Relaxed structures: Fm-3m PbS(110) on Pm-3m LaAlO3(110)

3 cells of PbS(110) on 4 of LaAlO3(110), with [1-1-2] along [001]; the film is strained by +3.7% and +3.7% in the plane and −3.1% along its normal. The learned potential PET-MAD placed the film on the substrate, for up to three pairs of terminations. DFT then relaxed up to 6 Å on each side of the interface, with the rest of the substrate held and the rest of the film rigid, and the same atoms of each slab alone.

The strained slab of Fm-3m PbS(110) alone (33 Pb and 33 S atoms), relaxed in r2SCAN+rVV10:
66
Lattice="7.5497 0 0 0 10.6769 0 0 0 33.6" pbc="T T F"
Pb 1.038 0.65 6.677
S 6.441 2.166 6.743
Pb 3.554 4.209 6.677
S 1.407 5.725 6.743
Pb 6.072 7.768 6.677
S 3.924 9.284 6.742
S 2.51 2.279 8.444
S 5.025 5.838 8.443
S 7.542 9.396 8.444
Pb 5.004 0.513 8.511
Pb 7.52 4.072 8.511
Pb 2.486 7.63 8.511
Pb 1.21 0.53 10.746
Pb 3.727 4.089 10.747
Pb 6.244 7.648 10.747
S 6.552 2.091 10.775
S 1.519 5.65 10.776
S 4.036 9.209 10.775
Pb 5.121 0.434 12.723
S 2.604 2.213 12.723
Pb 0.088 3.993 12.723
S 5.121 5.772 12.723
Pb 2.604 7.552 12.723
S 0.088 9.331 12.723
Pb 1.346 0.434 14.76
S 6.379 2.213 14.76
Pb 3.862 3.993 14.76
S 1.346 5.772 14.76
Pb 6.379 7.552 14.76
S 3.862 9.331 14.76
Pb 5.121 0.434 16.797
S 2.604 2.213 16.797
Pb 0.088 3.993 16.797
S 5.121 5.772 16.797
Pb 2.604 7.552 16.797
S 0.088 9.331 16.797
Pb 1.346 0.434 18.834
S 6.379 2.213 18.834
Pb 3.862 3.993 18.834
S 1.346 5.772 18.834
Pb 6.379 7.552 18.834
S 3.862 9.331 18.834
Pb 5.121 0.434 20.872
S 2.604 2.213 20.872
Pb 0.088 3.993 20.872
S 5.121 5.772 20.872
Pb 2.604 7.552 20.872
S 0.088 9.331 20.872
Pb 1.218 0.527 22.845
S 6.551 2.088 22.821
Pb 3.735 4.086 22.845
S 1.518 5.647 22.821
Pb 6.251 7.645 22.845
S 4.035 9.206 22.821
Pb 5.05 0.482 25.101
Pb 0.016 4.041 25.101
Pb 2.533 7.6 25.101
S 2.495 2.285 25.171
S 5.012 5.844 25.171
S 7.529 9.403 25.171
Pb 1.057 0.635 26.941
S 6.453 2.157 26.875
Pb 3.573 4.194 26.941
S 1.42 5.715 26.875
Pb 6.09 7.753 26.941
S 3.936 9.274 26.875
